Relaxed structures: R-3m KYS2(10-11) on Fd-3m Si(100)

4 cells of KYS2(10-11) on 8 of Si(100), with [1-210] along [011]; the film is strained by +4.3% and −4.6% in the plane and +0.1% along its normal. The learned potential PET-MAD placed the film on the substrate, for up to three pairs of terminations. DFT then relaxed up to 6 Å on each side of the interface, with the rest of the substrate held and the rest of the film rigid, and the same atoms of each slab alone.

The interface (16 H, 24 K, 48 S, 136 Si and 24 Y atoms), relaxed in r2SCAN+rVV10:
248
Lattice="-7.6806 0 0 -3.8403 -15.3612 0 0 0 60.48" pbc="T T F"
H -9.598 -13.702 7.859
H -5.758 -13.702 7.859
H -9.598 -9.861 7.859
H -5.758 -9.861 7.859
H -5.758 -6.021 7.859
H -1.918 -6.021 7.859
H -5.758 -2.181 7.859
H -1.918 -2.181 7.859
H -9.606 -11.671 9.008
H -5.766 -11.671 9.008
H -9.606 -7.83 9.008
H -5.766 -7.83 9.008
H -5.766 -3.99 9.008
H -1.926 -3.99 9.008
H -5.766 -0.15 9.008
H -1.926 -0.15 9.008
Si -9.601 -13.138 9.232
Si -5.761 -13.138 9.232
Si -9.601 -9.298 9.232
Si -5.761 -9.298 9.232
Si -5.761 -5.457 9.232
Si -1.92 -5.457 9.232
Si -5.761 -1.617 9.232
Si -1.92 -1.617 9.232
Si -7.682 -13.466 10.523
Si -3.842 -13.466 10.523
Si -7.682 -9.625 10.523
Si -3.842 -9.625 10.523
Si -7.682 -5.785 10.523
Si -3.842 -5.785 10.523
Si -7.682 -1.945 10.523
Si -3.842 -1.945 10.523
Si -7.68 -11.543 11.88
Si -3.84 -11.543 11.88
Si -7.68 -7.703 11.88
Si -3.84 -7.703 11.88
Si -7.68 -3.863 11.88
Si -3.84 -3.863 11.88
Si -7.68 -0.022 11.88
Si -3.84 -0.022 11.88
Si -9.601 -15.359 13.236
Si -5.761 -15.359 13.236
Si -9.601 -11.519 13.236
Si -5.761 -11.519 13.236
Si -5.761 -7.679 13.236
Si -1.921 -7.679 13.236
Si -5.761 -3.838 13.236
Si -1.921 -3.838 13.236
Si -9.601 -13.441 14.591
Si -5.76 -13.441 14.591
Si -9.601 -9.601 14.591
Si -5.76 -9.601 14.591
Si -5.76 -5.76 14.591
Si -1.92 -5.76 14.591
Si -5.76 -1.92 14.591
Si -1.92 -1.92 14.591
Si -7.681 -13.441 15.948
Si -3.84 -13.441 15.948
Si -7.681 -9.601 15.948
Si -3.84 -9.601 15.948
Si -7.681 -5.76 15.948
Si -3.84 -5.76 15.948
Si -7.681 -1.92 15.948
Si -3.84 -1.92 15.948
Si -7.681 -11.521 17.306
Si -3.84 -11.521 17.306
Si -7.681 -7.681 17.306
Si -3.84 -7.681 17.306
Si -7.681 -3.84 17.306
Si -3.84 -3.84 17.306
Si -3.84 0 17.306
Si 0 0 17.306
Si -9.601 -11.521 18.664
Si -5.76 -11.521 18.664
Si -5.76 -7.681 18.664
Si -1.92 -7.681 18.664
Si -5.76 -3.84 18.664
Si -1.92 -3.84 18.664
Si -5.76 0 18.664
Si -1.92 0 18.664
Si -9.601 -13.441 20.022
Si -5.76 -13.441 20.022
Si -9.601 -9.601 20.022
Si -5.76 -9.601 20.022
Si -5.76 -5.76 20.022
Si -1.92 -5.76 20.022
Si -5.76 -1.92 20.022
Si -1.92 -1.92 20.022
Si -7.681 -13.441 21.379
Si -3.84 -13.441 21.379
Si -7.681 -9.601 21.379
Si -3.84 -9.601 21.379
Si -7.681 -5.76 21.379
Si -3.84 -5.76 21.379
Si -7.681 -1.92 21.379
Si -3.84 -1.92 21.379
Si -7.681 -11.521 22.737
Si -3.84 -11.521 22.737
Si -7.681 -7.681 22.737
Si -3.84 -7.681 22.737
Si -7.681 -3.84 22.737
Si -3.84 -3.84 22.737
Si -3.84 0 22.737
Si 0 0 22.737
Si -9.601 -11.521 24.095
Si -5.76 -11.521 24.095
Si -5.76 -7.681 24.095
Si -1.92 -7.681 24.095
Si -5.76 -3.84 24.095
Si -1.92 -3.84 24.095
Si -5.76 0 24.095
Si -1.92 0 24.095
Si -9.601 -13.441 25.453
Si -5.76 -13.441 25.453
Si -9.601 -9.601 25.453
Si -5.76 -9.601 25.453
Si -5.76 -5.76 25.453
Si -1.92 -5.76 25.453
Si -5.76 -1.92 25.453
Si -1.92 -1.92 25.453
Si -3.85 -1.943 26.748
Si -7.673 -13.409 26.756
Si -3.826 -9.71 26.823
Si -7.677 -9.527 26.81
Si -3.838 -5.826 26.81
Si -7.698 -5.668 26.813
Si -3.837 -13.444 26.878
Si -7.688 -1.929 26.895
Si -3.845 -0.001 28.01
Si -7.563 -11.484 28.099
Si -3.795 -7.801 28.126
Si -7.696 -7.559 28.138
Si -3.967 -3.86 28.093
Si -3.864 -15.358 28.264
Si -3.726 -11.563 28.344
Si -7.802 -3.842 28.338
Si -5.725 -7.618 29.411
Si -5.898 -15.35 29.502
Si -9.498 -15.246 29.459
Si -1.925 -7.627 29.549
Si -9.309 -11.569 29.631
Si -5.762 -11.639 29.615
Si -5.774 -3.957 29.608
Si -2.216 -3.908 29.621
Si -8.681 -9.493 30.737
Si -6.227 -9.536 30.654
Si -5.316 -1.854 30.657
Si -2.881 -1.86 30.724
Si -8.763 -13.51 30.943
Si -2.768 -5.841 30.921
Si -6.245 -13.572 30.992
Si -5.307 -5.905 30.975
K -3.517 -11.599 32.111
K -8.002 -3.924 32.117
S -5.249 -9.22 32.642
S -6.326 -1.468 32.615
S -9.002 -9.182 32.879
S -2.588 -1.584 32.878
Y -4.73 -14.968 33.544
Y -8.48 -14.905 33.548
Y -3.126 -7.199 33.481
Y -6.881 -7.321 33.629
S -10.517 -13.367 34.54
S -8.775 -5.677 34.539
S -6.604 -13.351 34.617
S -4.985 -5.678 34.623
K -8.596 -11.007 35.292
K -4.845 -10.921 35.349
K -3.014 -3.326 35.317
K -6.73 -3.229 35.331
S -2.956 -8.493 36.039
S -0.956 -0.836 36.039
S -6.8 -8.517 36.096
S -4.806 -0.806 36.082
Y -10.572 -14.502 37.046
Y -8.72 -6.82 37.048
Y -6.727 -14.512 37.056
Y -4.862 -6.832 37.059
S -8.68 -12.774 37.97
S -4.84 -12.774 37.97
S -6.76 -5.093 37.97
S -2.92 -5.093 37.97
K -6.761 -10.362 38.775
K -2.921 -10.362 38.775
K -4.841 -2.681 38.775
K -1.001 -2.681 38.775
S -8.679 -7.949 39.582
S -4.839 -7.949 39.582
S -6.759 -0.268 39.582
S -2.919 -0.268 39.582
Y -8.681 -13.915 40.5
Y -4.84 -13.915 40.5
Y -6.761 -6.234 40.5
Y -2.92 -6.234 40.5
S -10.6 -12.2 41.418
S -6.76 -12.2 41.418
S -8.68 -4.519 41.418
S -4.84 -4.519 41.418
K -8.681 -9.788 42.223
K -4.841 -9.788 42.223
K -6.761 -2.107 42.223
K -2.921 -2.107 42.223
S -8.679 -15.055 43.03
S -4.839 -15.055 43.03
S -6.759 -7.375 43.03
S -2.919 -7.375 43.03
Y -10.601 -13.341 43.948
Y -6.761 -13.341 43.948
Y -8.681 -5.66 43.948
Y -4.84 -5.66 43.948
S -8.68 -11.626 44.866
S -4.84 -11.626 44.866
S -6.76 -3.945 44.866
S -2.92 -3.945 44.866
K -6.761 -9.214 45.671
K -2.921 -9.214 45.671
K -4.841 -1.533 45.671
K -1.001 -1.533 45.671
S -10.599 -14.481 46.478
S -6.759 -14.481 46.478
S -8.679 -6.801 46.478
S -4.839 -6.801 46.478
Y -8.678 -12.76 47.389
Y -4.841 -12.781 47.397
Y -6.758 -5.08 47.389
Y -2.921 -5.1 47.397
S -6.748 -10.979 48.209
S -2.929 -10.978 48.203
S -4.828 -3.298 48.209
S -1.009 -3.297 48.203
K -8.632 -8.511 49.228
K -4.884 -8.524 49.249
K -6.711 -0.83 49.228
K -2.964 -0.844 49.249
S -4.847 -13.805 50.028
S -8.663 -13.742 49.955
S -6.743 -6.062 49.955
S -2.927 -6.124 50.028
Y -10.589 -11.934 50.67
Y -6.767 -11.891 50.7
Y -8.669 -4.253 50.67
Y -4.847 -4.21 50.7
S -8.693 -10.449 51.731
S -6.773 -2.768 51.731
S -4.821 -10.5 51.774
S -2.901 -2.82 51.774
K -2.93 -8.294 52.635
K -1.01 -0.614 52.635

The strained slab of R-3m KYS2(10-11) alone (24 K, 48 S and 24 Y atoms), relaxed in r2SCAN+rVV10:
96
Lattice="-7.6806 0 0 -3.8403 -15.3612 0 0 0 34.56" pbc="T T F"
K -2.911 -11.281 6.861
K -0.994 -3.602 6.862
S -8.701 -9.071 7.718
S -6.781 -1.393 7.718
S -4.828 -9.114 7.754
S -2.908 -1.434 7.753
Y -4.853 -15.328 8.832
Y -6.755 -7.683 8.808
Y -2.933 -7.647 8.833
Y -4.835 -0.003 8.808
S -10.594 -13.453 9.467
S -6.776 -13.519 9.545
S -8.674 -5.772 9.468
S -4.856 -5.838 9.545
K -8.632 -11.058 10.244
K -6.714 -3.376 10.247
K -4.893 -11.07 10.265
K -2.975 -3.39 10.264
S -6.776 -8.606 11.288
S -2.91 -8.607 11.294
S -4.856 -0.925 11.288
S -0.991 -0.926 11.294
Y -10.603 -14.484 12.114
Y -6.764 -14.504 12.116
Y -8.682 -6.804 12.114
Y -4.844 -6.823 12.116
S -8.683 -12.783 13.023
S -4.843 -12.783 13.023
S -6.763 -5.102 13.023
S -2.923 -5.102 13.023
K -6.764 -10.371 13.829
K -2.924 -10.371 13.829
K -4.844 -2.691 13.829
K -1.004 -2.691 13.829
S -8.682 -7.958 14.635
S -4.842 -7.958 14.635
S -6.762 -0.277 14.635
S -2.922 -0.277 14.635
Y -8.684 -13.924 15.553
Y -4.844 -13.924 15.553
Y -6.764 -6.243 15.553
Y -2.924 -6.243 15.553
S -10.603 -12.209 16.471
S -6.763 -12.209 16.471
S -8.683 -4.528 16.471
S -4.843 -4.528 16.471
K -8.684 -9.797 17.277
K -4.844 -9.797 17.277
K -6.764 -2.117 17.277
K -2.924 -2.117 17.277
S -8.682 -15.065 18.083
S -4.842 -15.065 18.083
S -6.762 -7.384 18.083
S -2.922 -7.384 18.083
Y -10.604 -13.35 19.002
Y -6.764 -13.35 19.002
Y -8.684 -5.669 19.002
Y -4.844 -5.669 19.002
S -8.683 -11.635 19.919
S -4.843 -11.635 19.919
S -6.763 -3.954 19.919
S -2.923 -3.954 19.919
K -6.764 -9.223 20.725
K -2.924 -9.223 20.725
K -4.844 -1.543 20.725
K -1.004 -1.543 20.725
S -10.603 -14.491 21.532
S -6.762 -14.491 21.532
S -8.682 -6.81 21.532
S -4.842 -6.81 21.532
Y -8.681 -12.77 22.443
Y -6.761 -5.089 22.443
Y -4.844 -12.79 22.45
Y -2.924 -5.109 22.45
S -6.751 -10.988 23.263
S -2.933 -10.987 23.257
S -4.831 -3.307 23.263
S -1.012 -3.307 23.257
K -8.635 -8.52 24.282
K -4.887 -8.534 24.303
K -2.967 -0.853 24.303
K -6.715 -0.84 24.282
S -8.666 -13.752 25.009
S -6.746 -6.071 25.009
S -4.851 -13.814 25.082
S -2.93 -6.133 25.082
Y -10.592 -11.943 25.724
Y -8.672 -4.263 25.724
Y -6.771 -11.9 25.754
Y -4.85 -4.219 25.754
S -8.696 -10.458 26.785
S -4.824 -10.509 26.828
S -6.776 -2.778 26.785
S -2.904 -2.829 26.828
K -2.933 -8.304 27.689
K -1.013 -0.623 27.689
